Relaxed point defects in Ba2TeMgO6 (Fm-3m)

Each is one defect in a periodic cell, named by the atoms that it adds and removes. Nearby atoms may have rearranged, and its site needn't be the most stable one. Unless it was free, the lattice is the bulk crystal's, which may come from another functional.

O in place of one Ba atom (Ba11Mg6O37Te6, charge -3, atomic moments summing to 0.9 μB), loosely relaxed in r2SCAN:
60
Lattice="8.1375 4.0687 -4.0687 4.0687 -8.1375 -4.0687 -4.0687 -4.0687 -8.1375" pbc="T T T"
Ba 6.235 -6.174 -14.255
O 2.148 -8.074 -12.254
O 4.11 -2.019 -12.251
Te 4.061 -8.144 -12.165
O 4.08 -6.187 -12.2
Mg 4.104 -4.08 -12.231
O 6.195 -4.07 -12.186
Te 8.136 -4.07 -12.205
O 5.98 -8.112 -12.097
O 8.084 -5.981 -12.064
O 4.785 0.722 -10.425
O 0.079 -4.061 -10.296
O 8.103 -4.006 -10.259
O 4.065 -8.078 -10.242
Ba 2.021 -6.149 -10.155
Ba 6.085 -6.073 -10.161
Ba 2.049 -2.011 -10.223
Ba 6.035 -1.884 -10.21
O -0.051 -8.118 -10.066
O 4.061 -4.05 -10.069
O 3.825 -0.221 -9.81
O -2.006 -4.092 -8.503
Mg 3.983 -8.22 -8.218
O -0.023 -6.189 -8.159
O 8.157 -6.198 -8.167
O 6.012 -4.05 -8.151
Mg 8.142 -4.022 -8.164
O 10.197 -4.03 -8.178
O 0.058 -1.921 -8.18
O 1.913 -8.08 -8.093
O 4.07 -5.981 -8.145
O 2.118 -4.062 -8.142
Mg -0.043 -3.997 -8.108
Te 4.063 -4.047 -8.129
O 4.065 -2.143 -8.077
O 8.137 -1.939 -8.125
O 6.224 -0.053 -8.007
Mg 4.155 0.092 -7.952
O 4.041 -8.177 -6.182
O 4.079 -4.029 -6.209
O 8.199 -0.029 -6.197
Ba 2.004 -6.09 -6.128
Ba 6.141 -6.067 -6.128
Ba 1.99 -2.045 -6.104
Ba 6.146 -2.047 -6.096
Ba 6.149 2.077 -6.116
O 0.019 -4.118 -6.005
O 8.172 -4.047 -5.994
O 4.08 -0.014 -5.984
O 4.047 -6.09 -4.436
Te 4.169 -8.041 -4.24
Te -0.002 -4.068 -4.076
O 1.95 -4.09 -4.091
O 4.088 -1.947 -4.07
O 2.158 0 -4.079
Te 4.091 -0.007 -4.07
O 6.029 -0.01 -4.104
Mg 4.134 -4.125 -4.043
O 0.058 -2.152 -4.038
Ba 2.046 -2.072 -2.058

O in place of one Mg atom (Ba12Mg5O37Te6, charge -2), loosely relaxed in r2SCAN:
60
Lattice="8.1375 4.0687 -4.0687 4.0687 -8.1375 -4.0687 -4.0687 -4.0687 -8.1375" pbc="T T T"
Te 8.15 -8.101 -16.205
Ba 6.114 -6.098 -14.231
O 2.104 -8.127 -12.287
Te 4.053 -8.132 -12.288
O 6.016 -8.131 -12.287
O 4.057 -6.177 -12.285
O 8.066 -5.983 -12.203
Mg 4.058 -4.055 -12.215
O 6.114 -4.058 -12.201
Te 8.026 -4.033 -12.202
O 4.074 -1.919 -12.142
O 4.072 -8.122 -10.427
O 0.072 -4.074 -10.262
O 8.026 -4.064 -10.25
Ba 2.065 -10.061 -10.169
Ba 2.034 -2.024 -10.18
Ba 6.086 -2.018 -10.177
O 4.083 0.029 -10.216
O -0.107 -8.095 -10.086
Ba 2.092 -6.177 -10.101
Ba 6.01 -6.179 -10.097
O 4.059 -4.011 -10.084
Mg 8.122 -4.091 -8.158
O -0.013 -1.941 -8.222
Te 8.194 -0.129 -8.165
O 6.269 0.045 -8.16
O 1.738 -8.008 -8.131
O 8.188 -6.177 -8.127
O -0.139 -6.149 -8.127
O 4.056 -5.876 -8.136
O -2.109 -4.031 -8.062
Mg 0 -4.049 -8.133
O 2.118 -3.989 -8.139
Te 4.062 -4.001 -8.137
O 6.005 -4.016 -8.131
O 10.263 -4.039 -8.072
O 4.086 -2.067 -8.149
O 8.115 -2.018 -8.141
Mg 4.083 0.065 -8.131
Ba 2.123 -6.178 -6.196
Ba 6.026 -6.167 -6.178
O 4.054 -3.99 -6.196
O 8.157 -0.022 -6.228
O 8.122 -4.059 -6.065
Ba 6.098 -2.026 -6.1
Ba 2.039 -1.936 -6.135
Ba 6.117 2.143 -6.114
O 0.029 -4.128 -6.023
O 4.142 0.026 -6.032
O 4.088 -8.1 -5.862
O 1.979 -4.233 -4.105
Mg 4.055 -4.053 -4.075
O 0.473 -2.293 -4.111
O 4.133 -1.937 -4.079
O -0.644 -1.351 -4.059
O 2.262 0.015 -4.082
Te 4.133 0.008 -4.071
O 6.055 0.016 -4.081
O 4.073 -6.16 -4.008
Ba 2.013 -1.918 -2.041

O in place of one Mg atom (Ba12Mg5O37Te6, charge -4), loosely relaxed in r2SCAN:
60
Lattice="8.1375 4.0687 -4.0687 4.0687 -8.1375 -4.0687 -4.0687 -4.0687 -8.1375" pbc="T T T"
Ba 6.1 -6.102 -14.24
O 2.078 -8.156 -12.307
Te 4.038 -8.164 -12.335
O 6.025 -8.163 -12.289
O 4.058 -6.181 -12.285
O 8.009 -6.037 -12.191
Mg 4.067 -4.069 -12.204
O 6.08 -4.071 -12.2
Te 7.973 -4.066 -12.204
O 4.074 -1.957 -12.123
Te 4.094 0.027 -12.072
O 4.051 -8.148 -10.467
O 0.12 -4.083 -10.235
O 8.009 -4.081 -10.235
Ba 2.033 -2.035 -10.167
Ba 6.101 -2.032 -10.173
O 4.079 0.012 -10.167
Ba 2.149 -10.055 -10.059
O -0.124 -8.124 -10.1
O 4.057 -3.987 -10.09
Ba 2.128 -6.226 -10.046
Ba 5.97 -6.235 -10.037
O -0.122 -6.171 -8.151
Mg 8.135 -4.112 -8.177
O -0.036 -1.986 -8.24
O 6.175 -0.089 -8.16
Te 8.162 -0.136 -8.162
O 4.074 -8.15 -8.137
O 1.701 -8.141 -8.134
O 8.263 -6.167 -8.147
O 4.051 -5.803 -8.123
Mg -0.002 -4.071 -8.137
O 2.081 -3.964 -8.116
O 6.023 -3.983 -8.11
Te 4.039 -3.938 -8.108
O 4.055 -2.034 -8.125
O 8.147 -2.04 -8.146
Mg 4.067 0.042 -8.093
O -2.084 -4.051 -8.032
O 10.245 -4.043 -8.049
Ba 2.145 -6.213 -6.22
Ba 5.986 -6.222 -6.211
O 4.035 -3.963 -6.151
O 8.145 -0.084 -6.178
Ba 6.232 2.166 -6.233
O 0.031 -4.178 -6.053
O 8.122 -4.081 -6.102
Ba 6.101 -2.037 -6.098
Ba 1.915 -1.922 -5.98
O 4.193 0.012 -6.036
O 4.081 -8.126 -5.803
O 1.986 -4.176 -4.086
Mg 4.065 -4.067 -4.064
O 0.013 -2.338 -4.077
O 4.186 -1.968 -4.05
O 2.364 0.004 -4.067
Te 4.229 -0.001 -4.064
O 6.122 0.002 -4.069
O 4.1 -6.151 -3.961
Ba 1.933 -1.909 -2.157

O in place of one Mg atom (Ba12Mg5O37Te6, charge -1, atomic moments summing to 0.9 μB), loosely relaxed in r2SCAN:
60
Lattice="8.1375 4.0687 -4.0687 4.0687 -8.1375 -4.0687 -4.0687 -4.0687 -8.1375" pbc="T T T"
Te 8.142 -8.113 -16.206
Ba 6.103 -6.107 -14.232
O 2.1 -8.142 -12.28
Te 4.043 -8.146 -12.278
O 6.004 -8.138 -12.285
O 4.051 -6.185 -12.289
O 8.046 -6.005 -12.199
Mg 4.057 -4.058 -12.185
O 6.11 -4.063 -12.205
Te 8.026 -4.056 -12.203
O 4.067 -1.924 -12.145
O 4.057 -8.147 -10.408
O 0.073 -4.086 -10.262
O 8.034 -4.069 -10.251
Ba 2.044 -10.067 -10.18
Ba 2.027 -2.032 -10.179
Ba 6.079 -2.034 -10.188
O 4.081 0.03 -10.217
O -0.108 -8.119 -10.087
Ba 2.091 -6.174 -10.107
Ba 6.001 -6.192 -10.093
O 4.063 -4.018 -10.082
Mg 0.003 -4.048 -8.15
O 4.101 -2.074 -8.158
O -0.02 -1.952 -8.213
Te 8.168 -0.142 -8.17
O 6.27 0.115 -8.171
O 1.752 -8.082 -8.144
O -0.11 -6.169 -8.133
O 8.186 -6.194 -8.134
O 4.054 -5.891 -8.132
Mg 8.104 -4.097 -8.142
O -2.116 -4.037 -8.063
O 2.121 -3.993 -8.138
Te 4.067 -4.017 -8.14
O 6.009 -4.022 -8.132
O 10.257 -4.04 -8.078
O 8.108 -2.012 -8.127
Mg 4.061 0.059 -8.144
O 8.153 0.08 -6.267
Ba 2.118 -6.18 -6.201
Ba 6.035 -6.168 -6.179
O 4.059 -3.997 -6.197
Ba 2.106 -1.941 -6.197
O 8.113 -4.071 -6.059
Ba 6.091 -2.04 -6.09
Ba 6.044 2.11 -6.057
O 0.028 -4.095 -6.009
O 4.149 0.012 -6.035
O 4.083 -8.103 -5.87
O 0.376 -2.158 -4.302
O 1.938 -4.127 -4.104
Mg 4.064 -4.053 -4.081
O 4.144 -1.951 -4.072
O 2.262 -0.017 -4.081
Te 4.131 -0.011 -4.067
O 6.056 0.009 -4.084
O 4.073 -6.165 -4.004
O -0.38 -1.171 -3.831
Ba 2.039 -1.94 -2.042

O in place of one Mg atom (Ba12Mg5O37Te6, charge -3, atomic moments summing to 0.8 μB), loosely relaxed in r2SCAN:
60
Lattice="8.1375 4.0687 -4.0687 4.0687 -8.1375 -4.0687 -4.0687 -4.0687 -8.1375" pbc="T T T"
Ba 6.092 -6.102 -14.239
O 2.097 -8.167 -12.298
Te 4.045 -8.175 -12.325
O 6.009 -8.17 -12.28
O 4.058 -6.211 -12.274
O 7.998 -6.029 -12.19
Mg 4.066 -4.069 -12.205
O 6.07 -4.072 -12.2
Te 7.959 -4.068 -12.203
O 4.075 -1.927 -12.134
Te 4.088 0.037 -12.082
O 4.05 -8.181 -10.468
O 0.132 -4.082 -10.248
O 7.997 -4.082 -10.243
Ba 2.041 -2.037 -10.168
Ba 6.092 -2.034 -10.171
O 4.08 0.015 -10.179
Ba 2.109 -10.082 -10.086
O -0.136 -8.123 -10.091
O 4.057 -4.002 -10.061
Ba 2.127 -6.233 -10.04
Ba 5.976 -6.239 -10.034
Mg 8.136 -4.111 -8.177
O -0.029 -1.982 -8.241
O 8.147 -2.025 -8.15
O 6.194 -0.076 -8.166
Te 8.157 -0.122 -8.172
O 1.675 -8.14 -8.132
O 4.068 -8.145 -8.132
O -0.136 -6.181 -8.149
O 8.275 -6.177 -8.149
O 4.049 -5.808 -8.09
Mg -0.003 -4.077 -8.143
O 2.098 -3.975 -8.105
Te 4.044 -3.951 -8.099
O 6.008 -3.996 -8.104
O 10.262 -4.037 -8.057
O 4.054 -2.047 -8.12
Mg 4.067 0.041 -8.093
O -2.102 -4.04 -8.039
Ba 2.107 -6.186 -6.19
Ba 6.025 -6.195 -6.183
O 4.041 -3.964 -6.154
O 8.144 -0.069 -6.209
Ba 6.228 2.172 -6.237
O 8.122 -4.086 -6.09
Ba 6.11 -2.037 -6.1
O 0.024 -4.177 -6.048
Ba 1.956 -1.952 -6.012
O 4.206 0.012 -6.027
O 4.082 -8.092 -5.801
O 1.967 -4.165 -4.096
Mg 4.066 -4.061 -4.058
O 0.015 -2.335 -4.112
O 4.199 -1.956 -4.053
O 2.39 0.004 -4.071
Te 4.242 0 -4.067
O 6.131 0.002 -4.07
O 4.093 -6.155 -3.958
Ba 1.935 -1.902 -2.162

O in place of one Te atom (Ba12Mg6O37Te5, charge -2, atomic moments summing to 1.7 μB), loosely relaxed in r2SCAN:
60
Lattice="8.1375 4.0687 -4.0687 4.0687 -8.1375 -4.0687 -4.0687 -4.0687 -8.1375" pbc="T T T"
Ba 6.283 -6.16 -14.361
O 2.18 -8.078 -12.25
Te 4.107 -8.124 -12.238
O 6.033 -8.116 -12.182
O 4.104 -6.202 -12.218
O 8.177 -6 -12.152
Mg 4.097 -4.189 -12.231
O 6.241 -4.111 -12.177
Te 8.168 -4.07 -12.166
O 4.045 -2.26 -12.2
Ba 1.879 -10.275 -10.318
O 4.082 -8.111 -10.291
O 0.003 -4.077 -10.251
Ba 2.202 -1.959 -10.302
Ba 5.957 -1.91 -10.335
Ba 2.013 -6.112 -10.161
Ba 6.116 -6.092 -10.165
O 8.156 -4.081 -10.231
O 0.019 -8.09 -10.029
O 4.066 -4.153 -10.041
O 4.034 0.019 -10.03
O 11.72 -4.064 -8.607
Mg 4.003 -8.167 -8.269
O 10.31 -4.075 -8.34
O -1.889 -4.067 -8.164
Mg 7.989 -4.056 -8.164
O 8.164 -1.951 -8.154
O 1.96 -8.132 -8.115
O 0.043 -6.207 -8.09
O 8.146 -6.199 -8.137
O 4.046 -6.033 -8.079
O 2.133 -4.068 -8.131
Te 4.067 -4.083 -8.121
O 5.989 -4.099 -8.111
Mg 0.08 -4.037 -8.127
O 4.074 -2.155 -8.134
O 0.047 -1.9 -8.148
Mg 4.092 -0.003 -8.066
O 6.217 -0.023 -8.097
Te 8.143 0.002 -8.118
O 4.05 -4.013 -6.204
O 8.143 -0.068 -6.202
O 8.211 -4.048 -6.051
Ba 2.009 -2.025 -6.091
Ba 6.115 -2.046 -6.112
O 3.833 -8.149 -5.959
Ba 2.06 -6.044 -6.04
O 0.014 -4.029 -5.974
O 4.017 -0.015 -5.972
Ba 6.14 1.96 -6.049
Ba 5.973 -6.189 -5.917
O 4.066 -5.886 -4.074
O 1.921 -4.01 -4.055
O 4.008 -1.929 -4.052
O 5.958 -0.083 -4.069
Mg 4.019 -3.952 -4.041
O -0.019 -2.113 -4.014
O 2.082 0.019 -4.012
Te 4.033 -0.001 -4.028
Ba 1.902 -1.97 -1.838

O in place of one Te atom (Ba12Mg6O37Te5, charge -4, atomic moments summing to 1.8 μB), loosely relaxed in r2SCAN:
60
Lattice="8.1375 4.0687 -4.0687 4.0687 -8.1375 -4.0687 -4.0687 -4.0687 -8.1375" pbc="T T T"
Ba 6.283 -6.152 -14.31
O 2.157 -8.082 -12.221
Te 4.082 -8.129 -12.209
O 4.083 -6.193 -12.191
Mg 4.088 -4.166 -12.237
O 6.226 -4.096 -12.165
O 4.004 -2.25 -12.214
O 5.999 -8.101 -12.118
O 8.151 -5.984 -12.144
Ba 1.84 -10.371 -10.36
Ba 5.916 -1.813 -10.389
O 4.054 -8.106 -10.27
O 0.058 -4.078 -10.305
Ba 2.207 -1.95 -10.253
Ba 2.009 -6.118 -10.159
Ba 6.125 -6.082 -10.157
O 8.174 -4.07 -10.237
O 4.071 -4.099 -10.058
O -0.018 -8.084 -10.039
O 4.005 0.006 -9.955
Mg 4.008 -8.186 -8.244
O 1.93 -8.14 -8.182
O 8.187 -6.198 -8.171
O 4.054 -5.99 -8.169
Te 0.018 -8.125 -8.11
O 0.057 -6.21 -8.106
O -1.827 -4.062 -8.145
Mg 0.089 -4.077 -8.128
O 2.139 -4.056 -8.148
Te 4.076 -4.07 -8.135
O 6.002 -4.081 -8.126
Mg 7.994 -4.062 -8.144
O 10.082 -4.067 -8.131
O 11.465 -4.073 -8.142
O 4.072 -2.148 -8.106
O 8.172 -1.968 -8.136
O 0.056 -1.9 -8.128
O 6.226 -0.038 -8.104
Mg 4.088 0.032 -8.04
O 4.021 -8.147 -6.321
O 4.055 -4.036 -6.216
O 8.155 -0.062 -6.222
Ba 2.008 -2.045 -6.089
Ba 6.124 -2.048 -6.125
Ba 6.28 2.106 -6.056
Ba 2.193 -6.185 -6.02
O 0.055 -4.097 -5.996
O 8.185 -4.034 -6.007
O 4.083 -0.014 -6.012
Ba 5.899 -6.32 -5.886
O 4.021 -5.883 -4.059
Te 0.017 -4.095 -4.081
O 1.929 -4.024 -4.067
O -0.015 -2.166 -4.118
O 4.054 -1.935 -4.099
O 6 -0.088 -4.105
O 2.157 0.017 -4.122
Te 4.081 0.004 -4.076
Mg 4.009 -3.962 -4.02
Ba 1.843 -1.844 -1.837

O in place of one Te atom (Ba12Mg6O37Te5, charge -6), loosely relaxed in r2SCAN:
60
Lattice="8.1375 4.0687 -4.0687 4.0687 -8.1375 -4.0687 -4.0687 -4.0687 -8.1375" pbc="T T T"
Ba 6.329 -6.262 -14.457
Mg 4.172 -4.265 -12.263
Te 4.081 -8.115 -12.178
O 2.159 -8.023 -12.163
O 6.173 -3.982 -12.183
O 5.997 -8.077 -12.1
O 4.105 -6.19 -12.114
O 8.072 -5.903 -12.148
O 4.431 -1.493 -11.977
Ba 1.831 -10.351 -10.355
Ba 2.296 -1.72 -10.389
O 0.024 -4.112 -10.321
O 8.066 -4.004 -10.286
O 4.059 -8.117 -10.239
Ba 6.104 -1.778 -10.209
O -0.069 -8.006 -10.054
Ba 1.998 -6.075 -10.145
Ba 6.131 -6.051 -10.148
O 4.109 -4.012 -10.087
O 4.091 0.114 -9.87
Mg 4.025 -8.152 -8.239
O 1.886 -8.104 -8.217
O 8.142 -6.241 -8.176
O 4.046 -5.944 -8.237
O 2.151 -3.995 -8.181
Te 4.08 -4.03 -8.162
O 8.077 -1.907 -8.175
Te -0.041 -8.054 -8.144
O 0.061 -6.147 -8.112
O 6.018 -4.073 -8.133
O -1.736 -3.963 -8.122
Mg 0.137 -4.031 -8.141
Mg 8.042 -4.035 -8.129
O 9.926 -4.041 -8.147
O 4.118 -2.114 -8.09
O 0.071 -1.871 -8.132
Mg 4.102 0.078 -8.014
O 6.243 0.061 -8.026
O 4.04 -8.087 -6.362
O 4.068 -4.031 -6.244
O 8.236 -0.151 -6.214
Ba 2.01 -2.05 -6.095
Ba 6.128 -2.032 -6.129
Ba 6.129 2.306 -6.118
O 0.049 -4.014 -5.969
O 8.112 -3.985 -5.953
O 4.057 -0.004 -6.033
Ba 2.235 -6.299 -5.884
Ba 5.898 -6.301 -5.878
O 7.595 1.547 -4.312
O 2.137 0.021 -4.157
O 4.099 -5.841 -4.06
O 1.943 -4.041 -4.096
O 0.027 -2.134 -4.06
O 3.966 -1.957 -4.133
O 5.945 -0.236 -4.128
Te 4.059 -0.017 -4.089
Te 0.038 -4.052 -4.041
Mg 4.007 -3.955 -4.014
Ba 1.802 -1.764 -1.821

O in place of one Te atom (Ba12Mg6O37Te5, charge -1, atomic moments summing to 2.6 μB), loosely relaxed in r2SCAN:
60
Lattice="8.1375 4.0687 -4.0687 4.0687 -8.1375 -4.0687 -4.0687 -4.0687 -8.1375" pbc="T T T"
Ba 6.27 -6.176 -14.342
O 3.988 -2.237 -12.262
O 2.168 -8.091 -12.238
Te 4.098 -8.14 -12.231
O 6.03 -8.137 -12.188
O 4.106 -6.218 -12.215
O 8.163 -6.006 -12.175
Mg 4.131 -4.219 -12.187
O 6.227 -4.102 -12.186
Te 8.155 -4.069 -12.184
Ba 1.905 -10.287 -10.289
O 4.076 -8.128 -10.288
Ba 2.152 -1.963 -10.253
Ba 6.025 -1.946 -10.254
Ba 2.021 -6.109 -10.159
Ba 6.114 -6.109 -10.163
O -0.002 -4.067 -10.242
O 8.132 -4.078 -10.245
O 4.068 -0.034 -10.07
O 0.012 -8.094 -10.046
O 4.081 -4.128 -10.046
O 10.29 -4.06 -8.357
Mg 4.001 -8.155 -8.268
O -1.914 -4.13 -8.169
Mg 7.994 -4.062 -8.157
O 1.949 -8.141 -8.131
O 0.037 -6.207 -8.098
O 8.141 -6.192 -8.131
O 4.052 -6.025 -8.091
O 2.135 -4.061 -8.138
Te 4.068 -4.077 -8.12
O 5.994 -4.091 -8.112
Mg 0.087 -4.05 -8.115
O 4.082 -2.153 -8.123
O 0.031 -1.92 -8.144
O 8.154 -1.939 -8.133
Mg 4.092 -0.028 -8.072
O 6.219 -0.018 -8.087
Te 8.142 0.013 -8.104
O 4.052 -4.026 -6.199
O 8.144 -0.036 -6.17
Ba 2.045 -6.042 -6.061
Ba 2.019 -2.024 -6.09
Ba 6.118 -2.041 -6.095
Ba 6.09 1.995 -6.096
O 3.822 -8.137 -5.968
O 8.195 -4.063 -6.042
O 0.018 -4.037 -5.964
O 4.034 -0.009 -5.973
Ba 5.991 -6.178 -5.948
O 3.557 -8.016 -4.565
O 4.094 -5.904 -4.051
Mg 4.033 -3.948 -4.054
O 5.986 -0.038 -4.055
O 1.922 -4.009 -4.038
O -0.02 -2.106 -4.018
O 4.036 -1.919 -4.043
O 2.095 0.014 -4.017
Te 4.047 0.01 -4.029
Ba 1.944 -1.982 -1.901

O in place of one Te atom (Ba12Mg6O37Te5, charge -3, atomic moments summing to 2.7 μB), loosely relaxed in r2SCAN:
60
Lattice="8.1375 4.0687 -4.0687 4.0687 -8.1375 -4.0687 -4.0687 -4.0687 -8.1375" pbc="T T T"
Ba 6.277 -6.159 -14.312
O 2.164 -8.082 -12.217
Te 4.086 -8.131 -12.215
O 4.092 -6.194 -12.2
Mg 4.087 -4.17 -12.233
O 6.221 -4.103 -12.173
O 4.018 -2.259 -12.195
O 6.011 -8.113 -12.146
O 8.164 -5.979 -12.146
Ba 1.872 -10.306 -10.297
O 4.06 -8.117 -10.272
O 0.015 -4.07 -10.277
Ba 5.939 -1.874 -10.338
Ba 2.006 -6.103 -10.16
Ba 6.122 -6.088 -10.165
O 8.162 -4.056 -10.243
Ba 2.189 -1.962 -10.249
O 4.073 -4.095 -10.057
O -0.021 -8.084 -10.044
O 4.043 0.021 -9.959
Mg 4.014 -8.174 -8.243
O 1.921 -8.127 -8.194
O 8.165 -6.198 -8.153
O 4.061 -5.987 -8.166
O -1.869 -4.069 -8.15
O 10.094 -4.086 -8.151
O 11.456 -4.109 -8.196
Te 0.005 -8.117 -8.115
O 0.022 -6.187 -8.112
Mg 0.093 -4.056 -8.108
O 2.135 -4.056 -8.143
Te 4.071 -4.068 -8.136
O 6.001 -4.078 -8.129
Mg 7.987 -4.067 -8.144
O 4.078 -2.148 -8.11
O 8.168 -1.973 -8.144
O 0.041 -1.907 -8.128
O 6.234 -0.033 -8.1
Mg 4.109 0.024 -8.035
O 4.03 -8.131 -6.329
O 4.066 -4.043 -6.216
O 8.165 -0.064 -6.223
Ba 2.018 -2.042 -6.089
Ba 6.126 -2.044 -6.116
Ba 6.263 2.093 -6.058
Ba 2.18 -6.179 -6.032
O 0.043 -4.095 -6.001
O 8.174 -4.048 -6.013
O 4.089 -0.007 -6.005
Ba 5.921 -6.272 -5.94
Te 0.021 -4.102 -4.084
O 1.94 -4.038 -4.066
O -0.009 -2.17 -4.117
O 4.048 -1.935 -4.083
O 5.988 -0.076 -4.074
O 2.151 0.015 -4.122
Te 4.07 0.003 -4.064
O 4.052 -5.89 -4.039
Mg 4.03 -3.961 -4.031
Ba 1.825 -1.87 -1.861

O in place of one Te atom (Ba12Mg6O37Te5, charge -5, atomic moments summing to 0.9 μB), loosely relaxed in r2SCAN:
60
Lattice="8.1375 4.0687 -4.0687 4.0687 -8.1375 -4.0687 -4.0687 -4.0687 -8.1375" pbc="T T T"
Ba 6.312 -6.284 -14.477
O 3.759 -2.314 -12.404
Te 4.067 -8.119 -12.186
O 2.149 -8.033 -12.156
O 8.054 -5.937 -12.19
Mg 4.132 -4.218 -12.245
O 6.166 -3.961 -12.184
O 5.991 -8.101 -12.135
O 4.095 -6.183 -12.149
O 4.429 -1.17 -11.899
Ba 1.827 -10.366 -10.372
O 4.073 -8.102 -10.255
O 0.049 -4.093 -10.316
O 8.073 -4.038 -10.298
Ba 2.15 -1.786 -10.329
Ba 6.119 -6.07 -10.164
Ba 6.135 -1.851 -10.184
O -0.068 -8.014 -10.066
Ba 2.006 -6.083 -10.15
O 4.085 -4.002 -10.091
O 4.072 0.021 -9.928
Mg 4.015 -8.167 -8.249
Te -0.039 -8.078 -8.159
O 1.886 -8.138 -8.221
O 8.101 -6.225 -8.173
O 4.054 -5.95 -8.232
O 6.005 -4.053 -8.154
O 2.149 -4.005 -8.173
Te 4.071 -4.032 -8.156
O 0.072 -6.167 -8.114
Mg 0.141 -4.069 -8.114
Mg 8.028 -4.064 -8.122
O 9.923 -4.091 -8.13
O -1.757 -4.019 -8.14
O 4.103 -2.115 -8.085
O 0.047 -1.888 -8.117
O 8.092 -1.9 -8.122
O 6.225 0.04 -8.067
Mg 4.096 0.035 -8.031
O 4.057 -8.143 -6.358
O 4.069 -4.032 -6.236
O 8.167 -0.034 -6.196
Ba 2.014 -2.049 -6.099
Ba 6.124 -2.025 -6.11
Ba 6.14 2.269 -6.091
O 0.053 -4.056 -5.972
O 8.086 -4.013 -5.959
O 4.075 0.002 -6.026
Ba 2.253 -6.337 -5.862
Ba 5.877 -6.307 -5.884
O 2.153 -0.014 -4.151
O 4.087 -5.86 -4.055
O 1.933 -4.008 -4.061
O 0.006 -2.129 -4.106
O 4.053 -1.931 -4.122
O 5.998 -0.08 -4.116
Te 4.076 0.006 -4.088
Te 0.022 -4.04 -4.045
Mg 4.023 -3.961 -4.024
Ba 1.87 -1.794 -1.894

O in place of one Te atom (Ba12Mg6O37Te5, charge +1, atomic moments summing to 2.4 μB), loosely relaxed in r2SCAN:
60
Lattice="8.1375 4.0687 -4.0687 4.0687 -8.1375 -4.0687 -4.0687 -4.0687 -8.1375" pbc="T T T"
Ba 6.115 -6.102 -14.337
O 4.175 -1.802 -12.275
Te 4.076 -8.156 -12.224
O 6.022 -8.162 -12.218
O 2.156 -8.107 -12.198
O 4.108 -6.222 -12.22
O 8.138 -5.974 -12.158
Mg 4.105 -4.226 -12.231
O 6.197 -4.054 -12.204
O 4.088 -8.155 -10.299
Ba 1.936 -10.198 -10.221
Ba 2.057 -6.101 -10.165
Ba 6.118 -6.106 -10.171
O 0.001 -4.076 -10.24
O 8.114 -4.036 -10.235
Ba 2.081 -1.967 -10.236
O 4.083 -4.065 -10.077
Ba 6.079 -2.022 -10.148
O 0.024 -8.13 -10.05
O 3.889 0.1 -10.017
Mg 4.075 -8.166 -8.302
O 9.986 -4.088 -8.253
O -2.307 -4.167 -8.151
Te 0.008 -8.12 -8.111
O 1.959 -8.117 -8.089
O -0.002 -6.182 -8.126
O 8.107 -6.206 -8.116
O 4.072 -6.038 -8.115
Mg 0.168 -4.087 -8.145
O 2.157 -4.083 -8.134
Te 4.073 -4.089 -8.122
O 5.991 -4.096 -8.118
Mg 7.995 -4.054 -8.092
O 4.085 -2.163 -8.098
O -0.021 -1.968 -8.147
O 8.086 -1.892 -8.125
O 6.171 0.038 -8.13
Mg 4.092 0 -8.004
O 4.069 -4.099 -6.172
O 8.124 0.035 -6.19
Ba 6.084 -6.129 -6.062
Ba 2.035 -2.044 -6.111
Ba 6.102 -2.026 -6.09
Ba 6.114 2.058 -6.068
Ba 2.058 -6.142 -6.019
O -0.056 -4.051 -6.032
O 8.137 -4.072 -6.005
O 4.079 0.005 -5.97
O 4.233 -8.297 -5.862
O 4.045 -5.913 -4.19
Te -0.038 -4.032 -4.076
O 1.894 -4.012 -4.081
Mg 4.092 -3.928 -4.053
O -0.046 -2.096 -4.084
O 4.099 -1.912 -4.052
O 2.126 -0.021 -4.054
Te 4.073 0.015 -4.039
O 6.031 0.033 -4.045
Ba 2.091 -2.086 -2.067
O 0.346 -0.376 -0.358

Ba in place of one O atom (Ba13Mg6O35Te6, charge +2), loosely relaxed in r2SCAN:
60
Lattice="8.1375 4.0687 -4.0687 4.0687 -8.1375 -4.0687 -4.0687 -4.0687 -8.1375" pbc="T T T"
Ba 6.061 -6.118 -14.243
O 5.953 -8.224 -12.161
O 2.107 -8.095 -12.196
Te 4.032 -8.088 -12.188
O 4.061 -6.178 -12.196
O 8.094 -6.058 -12.193
Mg 4.059 -4.104 -12.178
O 6.136 -4.138 -12.212
Te 8.059 -4.133 -12.191
O 4.092 -2.068 -12.231
O 8.078 -4.132 -10.261
Ba 2.146 -1.971 -10.304
O 4.041 -8.132 -10.25
Ba 6.109 -6.161 -10.176
Ba 1.995 -6.141 -10.155
O 0.076 -3.99 -10.155
O 4.001 0 -10.19
Ba 1.918 -10.037 -10.064
O -0.079 -8.18 -10.073
O 4.124 -4.119 -10.03
Ba 6.001 -2.263 -9.995
O 8.11 -1.955 -8.262
O 6.162 -0.042 -8.27
O 1.867 -8.169 -8.156
Ba -1.438 -4.321 -8.197
O 10.141 -4.098 -8.159
Te 12.011 -4.02 -8.19
Mg 4.027 -0.012 -8.164
Mg 4.03 -8.117 -8.131
O -0.094 -6.296 -8.128
O 8.14 -6.201 -8.103
O 4.226 -6.049 -8.117
O 2.303 -4.373 -8.134
Te 4.147 -4.132 -8.106
O 6.069 -4.056 -8.085
Mg 8.12 -4.091 -8.15
O 3.986 -2.201 -8.115
O -0.176 -1.885 -8.115
Mg 0.86 -3.388 -8.002
O 8.078 -0.062 -6.304
Ba 6.078 -5.963 -6.196
O 4.108 -4.063 -6.19
O 0.013 -4.01 -6.154
O 3.97 -8.175 -6.135
Ba 1.995 -6.155 -6.143
Ba 6.102 -2.001 -6.072
Ba 6.092 1.985 -6.135
O 8.129 -4.058 -5.985
O 4.078 -0.016 -5.951
Ba 2.143 -1.884 -5.918
Te -0.057 -4.105 -4.175
O 1.883 -4.078 -4.17
O 3.949 -6.093 -4.1
Mg 4.064 -4.094 -4.09
O -0.052 -2.164 -4.147
O 4.062 -1.931 -3.982
O 2.166 -0.031 -3.956
Te 4.098 0.017 -3.997
O 6.012 -0.014 -4.021
Ba 1.88 -2.325 -2.242
